Relaxed point defects in LiDyO2 (Pnma)

Each is one defect in a periodic cell, named by the atoms that it adds and removes. Nearby atoms may have rearranged, and its site needn't be the most stable one. Unless it was free, the lattice is the bulk crystal's, which may come from another functional.

One O vacancy (Dy24Li24O47, charge +2), loosely relaxed in r2SCAN:
95
Lattice="0 0 -10.5308 -11.1468 0 0 0 10.0987 -5.2654" pbc="T T T"
O -5.893 9.254 -14.527
O -0.278 9.321 -14.374
O -8.836 7.517 -14.212
Li -4.82 7.579 -13.68
Dy -1.564 7.573 -13.448
Dy -9.488 9.099 -13.032
Dy -9.568 5.829 -12.906
Li -6.303 5.908 -12.676
Li -6.306 9.251 -12.648
O -2.272 5.918 -12.159
O -2.227 9.295 -12.142
O -10.849 4.206 -11.879
O -10.84 7.586 -11.889
O -5.272 4.22 -11.824
O -5.27 7.589 -11.811
O -7.858 5.912 -11.555
O -7.9 9.258 -11.555
O -7.867 2.527 -11.533
Li -0.72 2.512 -11.025
Li -0.75 5.904 -11.035
Li -0.965 8.799 -10.889
Dy -4.049 2.54 -10.819
Dy -3.993 5.909 -10.782
Dy -4.016 9.27 -10.789
Dy -7.158 0.841 -10.282
Dy -7.09 4.228 -10.327
Dy -7.119 7.579 -10.281
Li -10.378 4.31 -10.055
Li -10.434 0.841 -9.967
Li -10.317 7.563 -10.036
O -3.217 7.599 -9.551
O -3.367 0.841 -9.538
O -3.277 4.19 -9.536
O -5.893 2.527 -9.261
O -5.838 5.901 -9.273
O -5.863 9.264 -9.277
O -0.276 5.894 -9.179
O -0.296 9.287 -9.202
O -0.279 2.463 -9.109
O -8.836 4.266 -8.944
O -8.832 7.593 -8.895
O -8.897 0.84 -8.84
Li -4.918 0.842 -8.442
Li -4.82 4.205 -8.414
Li -4.804 7.578 -8.424
Dy -1.732 0.841 -8.244
Dy -1.566 4.21 -8.184
Dy -1.566 7.571 -8.102
Dy -9.486 2.68 -7.769
Dy -9.567 5.955 -7.637
Dy -9.573 9.262 -7.627
Li -6.306 2.529 -7.383
Li -6.303 5.873 -7.41
Li -6.34 9.273 -7.418
O -2.228 2.489 -6.879
O -2.271 5.863 -6.896
O -2.28 9.255 -6.857
O -5.283 0.841 -6.562
O -10.84 4.193 -6.625
O -10.852 7.574 -6.613
O -5.273 7.562 -6.559
O -5.269 4.194 -6.544
O -7.898 2.521 -6.288
O -7.857 5.869 -6.289
O -7.868 9.257 -6.269
Li -0.75 5.881 -5.77
Li -0.719 9.271 -5.759
Li -0.965 2.984 -5.627
Dy -4.049 9.239 -5.553
Dy -4.014 2.508 -5.525
Dy -3.99 5.879 -5.519
Dy -7.09 7.556 -5.064
Dy -7.15 0.838 -5.032
Dy -7.122 4.204 -5.015
Li -10.319 4.207 -4.771
Li -10.377 7.468 -4.791
Li -10.509 0.84 -4.516
O -3.218 4.184 -4.287
O -3.275 7.591 -4.269
O -3.31 0.842 -4.243
O -5.863 2.517 -4.013
O -5.836 5.88 -4.009
O -0.297 2.495 -3.94
O -0.277 5.89 -3.914
O -8.876 0.841 -3.652
O -8.833 4.187 -3.629
Li -4.863 0.841 -3.163
Li -4.805 4.204 -3.159
Dy -1.626 0.838 -2.858
Dy -1.562 4.216 -2.838
Dy -9.572 2.516 -2.361
Li -6.34 2.507 -2.153
O -2.279 2.529 -1.594
O -10.85 0.841 -1.336
O -5.309 0.842 -1.289

One O vacancy (Dy24Li24O47), loosely relaxed in r2SCAN:
95
Lattice="0 0 -10.5308 -11.1468 0 0 0 10.0987 -5.2654" pbc="T T T"
O -5.876 9.255 -14.527
O -0.298 9.267 -14.433
O -8.858 7.544 -14.204
Li -4.82 7.568 -13.677
Dy -1.556 7.577 -13.418
Dy -9.577 5.878 -12.918
Dy -9.542 9.222 -12.943
Li -6.305 5.9 -12.658
Li -6.284 9.245 -12.658
O -2.283 5.903 -12.145
O -2.295 9.249 -12.149
O -10.852 4.211 -11.883
O -10.844 7.552 -11.893
O -5.276 4.212 -11.811
O -5.266 7.57 -11.811
O -7.853 5.893 -11.557
O -7.835 9.23 -11.581
O -7.861 2.526 -11.54
Li -0.741 2.516 -11.038
Li -0.733 5.904 -11.045
Li -0.778 9.149 -10.999
Dy -4.013 2.528 -10.79
Dy -3.997 5.896 -10.777
Dy -4.014 9.257 -10.772
Dy -7.144 0.84 -10.291
Dy -7.13 4.212 -10.296
Dy -7.133 7.574 -10.286
Li -10.434 0.836 -9.991
Li -10.409 4.245 -10.031
Li -10.388 7.583 -10.025
O -3.302 0.84 -9.523
O -3.282 4.202 -9.526
O -3.283 7.578 -9.513
O -5.873 2.522 -9.26
O -5.861 5.89 -9.259
O -5.881 9.262 -9.266
O -0.297 2.513 -9.166
O -0.294 5.893 -9.177
O -0.305 9.241 -9.144
O -8.863 0.839 -8.912
O -8.863 4.239 -8.934
O -8.851 7.589 -8.917
Li -4.85 0.845 -8.421
Li -4.819 4.213 -8.411
Li -4.834 7.57 -8.409
Dy -1.563 4.206 -8.161
Dy -1.601 0.841 -8.142
Dy -1.572 7.569 -8.132
Dy -9.538 2.554 -7.681
Dy -9.576 5.917 -7.654
Dy -9.584 9.255 -7.646
Li -6.287 2.536 -7.392
Li -6.306 5.877 -7.392
Li -6.331 9.267 -7.403
O -2.298 2.534 -6.887
O -2.285 5.875 -6.881
O -2.293 9.258 -6.878
O -5.275 0.84 -6.551
O -10.846 4.23 -6.628
O -10.854 7.571 -6.619
O -5.269 4.21 -6.544
O -5.275 7.568 -6.546
O -7.835 2.547 -6.308
O -7.856 5.885 -6.29
O -7.864 9.254 -6.276
Li -0.733 5.871 -5.779
Li -0.741 9.261 -5.776
Li -0.784 2.655 -5.741
Dy -4.016 2.518 -5.51
Dy -3.998 5.889 -5.511
Dy -4.015 9.249 -5.522
Dy -7.183 0.833 -5.052
Dy -7.133 4.211 -5.018
Dy -7.128 7.565 -5.037
Li -10.381 4.191 -4.761
Li -10.408 7.544 -4.767
Li -10.419 0.872 -4.73
O -3.282 4.201 -4.251
O -3.278 7.577 -4.256
O -3.303 0.841 -4.244
O -5.883 2.515 -4.004
O -5.86 5.888 -3.993
O -0.299 2.538 -3.885
O -0.293 5.885 -3.911
O -8.859 0.845 -3.625
O -8.851 4.193 -3.644
Li -4.863 0.839 -3.161
Li -4.833 4.208 -3.143
Dy -1.582 0.836 -2.885
Dy -1.571 4.218 -2.867
Dy -9.582 2.524 -2.369
Li -6.331 2.507 -2.139
O -2.288 2.522 -1.617
O -10.856 0.84 -1.352
O -5.29 0.841 -1.285

One O vacancy (Dy24Li24O47, charge -2, atomic moments summing to 1.3 μB), loosely relaxed in r2SCAN:
95
Lattice="0 0 -10.5308 -11.1468 0 0 0 10.0987 -5.2654" pbc="T T T"
O -5.713 9.243 -14.531
O -0.328 9.244 -14.46
O -8.897 7.407 -14.214
Li -4.814 7.617 -13.665
Dy -1.535 7.576 -13.385
Dy -9.433 9.297 -13.1
Dy -9.597 5.899 -12.854
Li -6.439 9.385 -12.74
Li -6.306 5.917 -12.634
O -2.297 5.872 -12.14
O -2.278 9.262 -12.139
O -10.877 4.17 -11.866
O -10.886 7.518 -11.871
O -5.268 4.208 -11.807
O -5.267 7.546 -11.787
O -7.832 2.512 -11.556
O -7.848 5.872 -11.52
O -7.922 9.174 -11.472
Li -0.769 2.542 -11.056
Li -0.653 9.249 -11.107
Li -0.747 5.884 -11.023
Dy -4.024 2.508 -10.772
Dy -4.009 5.877 -10.766
Dy -4.026 9.255 -10.797
Dy -7.135 4.17 -10.278
Dy -7.136 7.562 -10.255
Dy -7.219 0.794 -10.196
Li -10.484 0.842 -10.092
Li -10.422 4.156 -9.995
Li -10.376 7.605 -10.036
O -3.246 0.854 -9.517
O -3.287 4.208 -9.501
O -3.28 7.577 -9.524
O -5.824 2.548 -9.261
O -5.862 9.266 -9.278
O -0.348 2.554 -9.185
O -5.857 5.871 -9.23
O -0.302 5.88 -9.161
O -0.285 9.255 -9.2
O -8.857 4.217 -8.902
O -8.863 7.559 -8.888
Li -4.822 0.829 -8.428
Li -4.854 4.189 -8.393
Li -4.808 7.552 -8.405
Dy -1.551 7.573 -8.164
Dy -1.528 0.84 -8.14
Dy -1.572 4.204 -8.126
Dy -9.55 2.51 -7.648
Dy -9.577 5.88 -7.626
Dy -9.549 9.258 -7.626
Li -6.438 2.409 -7.445
Li -6.305 5.916 -7.351
Li -6.235 9.281 -7.402
O -2.299 2.52 -6.873
O -2.302 5.911 -6.885
O -2.266 9.247 -6.909
O -10.836 0.874 -6.64
O -10.892 4.242 -6.601
O -10.854 7.572 -6.623
O -5.235 7.576 -6.553
O -5.291 0.848 -6.542
O -5.277 4.243 -6.516
O -7.766 9.257 -6.386
O -7.862 5.928 -6.26
O -7.916 2.628 -6.191
Li -0.726 2.524 -5.786
Li -0.761 5.874 -5.772
Li -0.738 9.231 -5.798
Dy -4.043 2.537 -5.527
Dy -4.012 5.915 -5.493
Dy -3.994 9.268 -5.512
Dy -7.188 0.844 -5.076
Dy -7.15 4.263 -4.972
Dy -7.16 7.662 -4.974
Li -10.396 0.819 -4.771
Li -10.426 7.535 -4.756
Li -10.399 4.209 -4.737
O -3.296 0.845 -4.277
O -3.293 4.202 -4.248
O -3.246 7.572 -4.243
O -5.877 2.524 -3.992
O -5.849 5.927 -3.961
O -0.301 2.526 -3.915
O -0.322 5.87 -3.902
O -8.866 0.84 -3.648
O -8.868 4.201 -3.601
Li -4.842 0.859 -3.185
Li -4.833 4.211 -3.134
Dy -1.57 0.837 -2.903
Dy -1.571 4.202 -2.883
Dy -9.571 2.514 -2.359
Li -6.298 2.476 -2.113
O -2.303 2.518 -1.636
O -10.905 0.838 -1.399
O -5.204 0.841 -1.311

One O vacancy (Dy24Li24O47, charge -4, atomic moments summing to 1.6 μB), loosely relaxed in r2SCAN:
95
Lattice="0 0 -10.5308 -11.1468 0 0 0 10.0987 -5.2654" pbc="T T T"
O -5.686 9.247 -14.512
O -0.363 9.215 -14.47
O -8.908 7.411 -14.208
Li -4.829 7.623 -13.649
Dy -1.547 7.575 -13.375
Dy -9.428 9.356 -13.084
Dy -9.582 5.904 -12.826
Li -6.534 9.468 -12.794
Li -6.288 5.901 -12.591
O -2.308 5.858 -12.141
O -2.297 9.261 -12.138
O -10.875 4.174 -11.87
O -5.225 4.197 -11.803
O -10.924 7.495 -11.838
O -5.254 7.497 -11.763
O -7.767 2.511 -11.645
O -7.845 5.834 -11.497
O -7.984 9.033 -11.432
Li -0.753 2.546 -11.067
Li -0.669 9.242 -11.104
Li -0.761 5.914 -11.022
Dy -3.997 2.507 -10.776
Dy -4.062 9.242 -10.803
Dy -4.01 5.856 -10.744
Dy -7.159 4.085 -10.223
Dy -7.132 7.514 -10.199
Li -10.506 0.826 -10.121
Dy -7.29 0.838 -10.116
Li -10.45 4.213 -9.995
Li -10.352 7.637 -10.027
O -3.215 0.839 -9.53
O -3.251 4.204 -9.496
O -3.278 7.58 -9.518
O -5.86 9.245 -9.284
O -5.691 2.532 -9.245
O -0.362 2.566 -9.201
O -5.827 5.83 -9.192
O -0.334 5.888 -9.158
O -0.294 9.255 -9.204
O -8.908 4.367 -8.944
O -8.872 7.569 -8.845
Li -4.8 0.834 -8.438
Li -4.833 4.162 -8.383
Li -4.803 7.555 -8.388
Dy -1.547 7.572 -8.163
Dy -1.497 0.841 -8.137
Dy -1.548 4.205 -8.106
Dy -9.429 2.423 -7.817
Dy -9.582 5.874 -7.566
Dy -9.539 9.276 -7.609
Li -6.531 2.306 -7.529
Li -6.242 9.346 -7.408
Li -6.286 5.889 -7.321
O -2.294 2.516 -6.87
O -2.31 5.924 -6.875
O -2.275 9.251 -6.921
O -10.869 0.839 -6.631
O -10.924 4.29 -6.573
O -10.876 7.606 -6.605
O -5.292 0.84 -6.541
O -5.253 4.281 -6.497
O -5.225 7.578 -6.54
O -7.758 9.265 -6.387
O -7.978 2.744 -6.172
O -7.845 5.947 -6.232
Li -0.66 2.536 -5.836
Li -0.763 5.872 -5.762
Li -0.757 9.22 -5.804
Dy -4.061 2.537 -5.539
Dy -4.011 5.919 -5.475
Dy -3.996 9.271 -5.514
Dy -7.268 0.84 -5.235
Dy -7.16 7.698 -4.957
Dy -7.135 4.266 -4.936
Li -10.417 0.827 -4.776
Li -10.366 4.173 -4.754
Li -10.445 7.556 -4.733
O -3.308 0.839 -4.289
O -3.28 4.196 -4.248
O -3.25 7.575 -4.232
O -5.861 2.533 -4.016
O -0.298 2.527 -3.934
O -0.333 5.887 -3.895
O -5.831 5.952 -3.929
O -8.872 0.84 -3.679
O -8.872 4.214 -3.582
Li -4.882 0.842 -3.246
Li -4.811 4.206 -3.122
Dy -1.577 0.84 -2.918
Dy -1.55 4.205 -2.893
Dy -9.544 2.508 -2.352
Li -6.25 2.42 -2.139
O -2.277 2.524 -1.652
O -10.936 0.842 -1.421
O -5.157 0.84 -1.354

One O vacancy (Dy24Li24O47, charge -3, atomic moments summing to 0.8 μB), loosely relaxed in r2SCAN:
95
Lattice="0 0 -10.5308 -11.1468 0 0 0 10.0987 -5.2654" pbc="T T T"
O -0.36 9.234 -14.476
O -5.704 9.253 -14.531
O -8.9 7.409 -14.217
Li -4.818 7.633 -13.658
Dy -1.531 7.576 -13.379
Dy -9.411 9.328 -13.12
Dy -9.586 5.914 -12.843
Li -6.51 9.459 -12.785
Li -6.283 5.949 -12.615
O -2.293 5.857 -12.139
O -2.284 9.26 -12.136
O -10.872 4.168 -11.868
O -10.908 7.499 -11.856
O -5.249 4.215 -11.803
O -5.246 7.517 -11.77
O -7.806 2.514 -11.575
O -7.835 5.866 -11.513
O -7.975 9.053 -11.448
Li -0.776 2.543 -11.067
Li -0.652 9.242 -11.113
Li -0.737 5.884 -11.024
Dy -4.024 2.507 -10.785
Dy -3.994 5.873 -10.751
Dy -4.046 9.254 -10.805
Dy -7.119 4.168 -10.29
Dy -7.256 0.8 -10.162
Dy -7.117 7.556 -10.215
Li -10.524 0.836 -10.121
Li -10.333 7.635 -10.052
Li -10.423 4.153 -9.994
O -3.255 0.857 -9.522
O -3.281 4.196 -9.495
O -3.27 7.583 -9.52
O -5.81 2.554 -9.258
O -5.856 9.263 -9.289
O -0.385 2.546 -9.202
O -5.839 5.843 -9.214
O -0.301 5.858 -9.159
O -0.283 9.252 -9.207
O -8.848 4.2 -8.916
O -8.86 7.542 -8.862
Li -4.837 0.848 -8.441
Li -4.856 4.172 -8.385
Li -4.795 7.57 -8.39
Dy -1.531 7.562 -8.17
Dy -1.53 0.836 -8.148
Dy -1.561 4.194 -8.12
Dy -9.522 2.443 -7.697
Dy -9.561 5.845 -7.61
Dy -9.539 9.257 -7.624
Li -6.525 2.34 -7.488
Li -6.239 9.346 -7.421
Li -6.283 5.888 -7.331
O -2.306 2.514 -6.872
O -2.295 5.915 -6.881
O -2.269 9.238 -6.921
O -10.851 0.866 -6.646
O -10.904 4.246 -6.594
O -10.85 7.564 -6.625
O -5.297 0.851 -6.547
O -5.262 4.28 -6.5
O -5.221 7.58 -6.547
O -7.754 9.269 -6.397
O -7.851 5.943 -6.248
O -7.99 2.755 -6.148
Li -0.717 2.532 -5.806
Li -0.743 5.862 -5.772
Li -0.749 9.216 -5.807
Dy -4.065 2.543 -5.535
Dy -4 5.926 -5.482
Dy -4.001 9.273 -5.52
Dy -7.265 0.849 -5.222
Dy -7.156 7.68 -4.974
Dy -7.132 4.278 -4.932
Li -10.412 0.834 -4.772
Li -10.344 4.148 -4.763
Li -10.432 7.54 -4.751
O -3.304 0.848 -4.289
O -3.282 4.202 -4.248
O -3.244 7.588 -4.237
O -5.873 2.535 -4.01
O -0.293 2.517 -3.928
O -0.324 5.881 -3.898
O -5.83 5.966 -3.941
O -8.865 0.837 -3.668
O -8.864 4.208 -3.569
Li -4.882 0.855 -3.246
Li -4.815 4.214 -3.12
Dy -1.581 0.832 -2.915
Dy -1.551 4.203 -2.894
Dy -9.557 2.504 -2.349
Li -6.295 2.417 -2.138
O -2.301 2.52 -1.65
O -10.93 0.833 -1.423
O -5.184 0.845 -1.351

One O vacancy (Dy24Li24O47, charge -1, atomic moments summing to 0.6 μB), relaxed in r2SCAN:
95
Lattice="0 0 -10.5308 -11.1468 0 0 0 10.0987 -5.2654" pbc="T T T"
O -5.839 9.233 -14.545
O -0.342 9.246 -14.456
O -8.844 7.577 -14.183
Li -4.843 7.605 -13.668
Dy -1.56 7.575 -13.402
Dy -9.542 9.283 -12.958
Dy -9.575 5.907 -12.908
Li -6.443 9.378 -12.717
Li -6.296 5.915 -12.639
O -2.282 5.873 -12.148
O -2.292 9.254 -12.142
O -10.849 4.205 -11.885
O -10.858 7.569 -11.89
O -5.26 4.21 -11.815
O -5.27 7.542 -11.79
O -7.819 2.521 -11.57
O -7.855 5.881 -11.539
O -7.929 9.169 -11.468
Li -0.764 2.542 -11.058
Li -0.725 9.24 -11.059
Li -0.73 5.88 -11.041
Dy -4.014 2.513 -10.784
Dy -3.996 5.877 -10.769
Dy -4.034 9.249 -10.793
Dy -7.197 0.836 -10.251
Dy -7.122 4.193 -10.297
Dy -7.13 7.554 -10.253
Li -10.51 0.833 -10.087
Li -10.404 4.179 -10.019
Li -10.372 7.597 -10.032
O -3.285 0.837 -9.517
O -3.278 4.196 -9.51
O -3.281 7.574 -9.521
O -5.835 2.542 -9.278
O -5.872 9.261 -9.266
O -0.34 2.524 -9.19
O -5.854 5.861 -9.242
O -0.292 5.879 -9.174
O -0.288 9.251 -9.189
O -8.846 4.194 -8.918
O -8.856 7.56 -8.884
Li -4.858 0.838 -8.433
Li -4.845 4.164 -8.402
Li -4.815 7.557 -8.402
Dy -1.555 7.567 -8.161
Dy -1.567 0.837 -8.149
Dy -1.559 4.197 -8.137
Dy -9.542 2.488 -7.691
Dy -9.574 5.866 -7.644
Dy -9.57 9.255 -7.63
Li -6.45 2.383 -7.458
Li -6.294 5.857 -7.372
Li -6.289 9.287 -7.399
O -2.292 2.517 -6.878
O -2.28 5.898 -6.882
O -2.294 9.244 -6.906
O -10.828 0.835 -6.65
O -10.859 4.203 -6.626
O -10.85 7.567 -6.621
O -5.299 0.837 -6.546
O -5.269 4.235 -6.523
O -5.258 7.563 -6.548
O -7.855 5.893 -6.274
O -7.817 9.25 -6.309
O -7.933 2.603 -6.198
Li -0.726 2.534 -5.793
Li -0.729 5.891 -5.776
Li -0.764 9.226 -5.795
Dy -4.035 2.525 -5.529
Dy -3.995 5.897 -5.504
Dy -4.014 9.261 -5.519
Dy -7.186 0.837 -5.069
Dy -7.129 4.219 -4.988
Dy -7.121 7.58 -5.033
Li -10.4 0.836 -4.76
Li -10.371 4.176 -4.767
Li -10.403 7.592 -4.752
O -3.297 0.837 -4.275
O -3.28 4.199 -4.256
O -3.278 7.578 -4.244
O -5.872 2.511 -4.001
O -5.852 5.912 -3.975
O -0.288 2.521 -3.923
O -0.291 5.894 -3.909
O -8.86 0.837 -3.638
O -8.855 4.214 -3.616
Li -4.85 0.839 -3.184
Li -4.814 4.218 -3.136
Dy -1.575 0.836 -2.9
Dy -1.554 4.205 -2.895
Dy -9.571 2.518 -2.366
Li -6.29 2.488 -2.132
O -2.292 2.527 -1.64
O -10.906 0.836 -1.402
O -5.244 0.838 -1.302

One O vacancy (Dy48Li48O95, charge +1, atomic moments summing to 0.5 μB), relaxed in r2SCAN:
191
Lattice="0 10.0987 10.5308 0 10.0987 -10.5308 -11.1468 10.0987 0" pbc="T T T"
O -5.868 15.985 -9.255
O -0.287 9.286 -9.143
O -8.855 17.643 -8.922
Li -4.839 14.302 -8.412
Dy -1.662 10.941 -8.196
Dy -9.523 19.268 -7.708
Li -6.316 15.987 -7.385
O -2.268 9.272 -6.88
O -2.268 12.609 -6.879
O -10.852 17.67 -6.615
O -5.28 14.304 -6.541
O -5.278 17.671 -6.538
O -7.871 15.99 -6.277
O -7.87 19.345 -6.288
Li -0.858 8.966 -5.691
Li -0.858 12.915 -5.691
Dy -4.023 9.262 -5.514
Dy -4.023 12.619 -5.514
Dy -4.006 15.987 -5.51
Dy -7.14 14.304 -5.017
Dy -7.129 17.668 -5.015
Dy -7.156 21.039 -5.027
Li -10.361 17.642 -4.751
Li -10.361 24.433 -4.751
Li -10.407 14.299 -4.746
Li -10.466 21.039 -4.652
O -3.26 7.586 -4.266
O -3.259 14.295 -4.267
O -3.283 17.671 -4.25
O -3.303 10.94 -4.249
O -5.866 9.257 -3.992
O -5.866 12.623 -3.992
O -5.862 15.986 -3.991
O -5.878 19.359 -3.994
O -0.291 5.892 -3.904
O -0.299 9.264 -3.916
O -0.298 12.618 -3.916
O -0.291 15.99 -3.903
O -8.855 14.304 -3.64
O -8.844 17.67 -3.635
O -8.872 21.039 -3.646
O -8.844 24.407 -3.635
Li -4.847 21.039 -3.152
Li -4.822 7.578 -3.145
Li -4.847 10.94 -3.139
Li -4.822 14.303 -3.145
Li -4.831 17.67 -3.145
Dy -1.568 4.204 -2.875
Dy -1.566 7.566 -2.857
Dy -1.596 10.94 -2.872
Dy -1.566 14.316 -2.857
Dy -1.568 17.677 -2.874
Dy -9.583 12.621 -2.381
Dy -9.578 15.986 -2.383
Dy -9.582 19.353 -2.378
Dy -9.582 22.725 -2.378
Dy -9.578 26.092 -2.384
Li -6.321 9.259 -2.123
Li -6.321 12.621 -2.123
Li -6.314 15.995 -2.127
Li -6.331 19.356 -2.132
Li -6.33 22.722 -2.132
O -2.294 5.888 -1.614
O -2.298 9.257 -1.614
O -2.298 12.625 -1.614
O -2.294 15.993 -1.614
O -2.289 19.357 -1.607
O -10.856 14.308 -1.35
O -10.858 17.674 -1.355
O -10.861 21.039 -1.359
O -10.857 24.404 -1.355
O -10.856 27.77 -1.35
O -5.282 7.573 -1.275
O -5.292 10.941 -1.266
O -5.281 14.308 -1.275
O -5.283 17.674 -1.279
O -5.289 21.039 -1.285
O -7.868 9.258 -1.001
O -7.868 12.623 -1.001
O -7.862 15.991 -1.014
O -7.87 19.356 -1.013
O -7.869 22.723 -1.013
O -7.862 26.087 -1.014
Li -0.732 2.523 -0.506
Li -0.744 5.895 -0.511
Li -0.748 9.266 -0.506
Li -0.747 12.616 -0.506
Li -0.744 15.986 -0.511
Li -0.733 19.359 -0.506
Dy -4.031 19.349 -0.268
Dy -4.03 22.729 -0.268
Dy -4.01 5.889 -0.24
Dy -4.012 9.259 -0.238
Dy -4.012 12.622 -0.238
Dy -4.01 15.992 -0.24
Dy -7.118 7.567 0.228
Dy -7.118 14.314 0.228
Dy -7.146 17.675 0.247
Dy -7.151 21.039 0.241
Dy -7.145 24.403 0.247
Dy -7.144 10.941 0.255
Li -10.425 10.94 0.542
Li -10.402 14.345 0.495
Li -10.416 17.683 0.511
Li -10.416 21.039 0.51
Li -10.415 24.394 0.511
Li -10.402 27.734 0.495
O -3.286 4.195 1.011
O -3.289 7.572 1.018
O -3.289 10.94 1.02
O -3.288 14.309 1.018
O -3.286 17.686 1.012
O -3.319 21.039 1.012
O -5.878 9.256 1.282
O -5.877 12.625 1.282
O -5.868 15.994 1.275
O -5.878 19.357 1.271
O -5.877 22.721 1.272
O -0.287 2.497 1.387
O -0.298 5.887 1.358
O -0.303 9.257 1.361
O -0.302 12.623 1.36
O -0.298 15.994 1.358
O -8.855 14.336 1.609
O -8.866 17.683 1.619
O -8.866 21.039 1.617
O -8.865 24.395 1.619
O -8.876 10.94 1.662
Li -4.837 7.569 2.127
Li -4.837 10.94 2.128
Li -4.836 14.312 2.127
Li -4.84 17.678 2.119
Li -4.881 21.039 2.105
Dy -1.569 4.215 2.368
Dy -1.575 7.58 2.391
Dy -1.573 10.94 2.392
Dy -1.575 14.301 2.39
Dy -1.569 17.666 2.368
Dy -9.523 12.712 2.823
Dy -9.589 16.033 2.891
Dy -9.588 19.366 2.882
Dy -9.587 22.712 2.882
Dy -9.589 26.045 2.89
Li -6.316 15.992 3.145
Li -6.325 19.35 3.14
Li -6.325 22.727 3.141
Li -6.297 9.258 3.155
Li -6.297 12.623 3.155
O -2.286 5.88 3.644
O -2.286 16 3.644
O -2.293 9.256 3.651
O -2.293 12.625 3.651
O -10.851 14.31 3.916
O -10.855 17.676 3.914
O -10.856 21.039 3.914
O -10.854 24.402 3.914
O -5.285 10.94 3.994
O -5.277 14.308 3.993
O -5.28 17.675 3.989
O -5.282 21.039 3.98
O -7.87 12.634 4.242
O -7.87 15.989 4.253
O -7.87 19.355 4.252
O -7.87 22.723 4.253
Li -0.745 5.904 4.763
Li -0.746 9.262 4.763
Li -0.745 12.619 4.762
Li -0.746 15.977 4.762
Dy -4.009 9.258 5.028
Dy -4.009 12.622 5.028
Dy -4.006 15.992 5.02
Dy -7.129 14.311 5.516
Dy -7.14 17.675 5.513
Dy -7.149 21.039 5.51
Li -10.407 17.681 5.785
Li -10.41 21.039 5.784
O -3.286 10.94 6.287
O -3.282 14.309 6.28
O -5.877 12.62 6.537
O -5.862 15.993 6.539
O -0.297 9.259 6.631
O -0.296 12.622 6.63
O -8.855 17.676 6.89
O -8.857 21.039 6.891
Li -4.831 14.31 7.386
Dy -1.571 10.941 7.661
Dy -9.583 19.358 8.15
Li -6.314 15.984 8.404
O -2.289 12.623 8.924
O -10.853 21.039 9.19
O -5.282 14.306 9.251
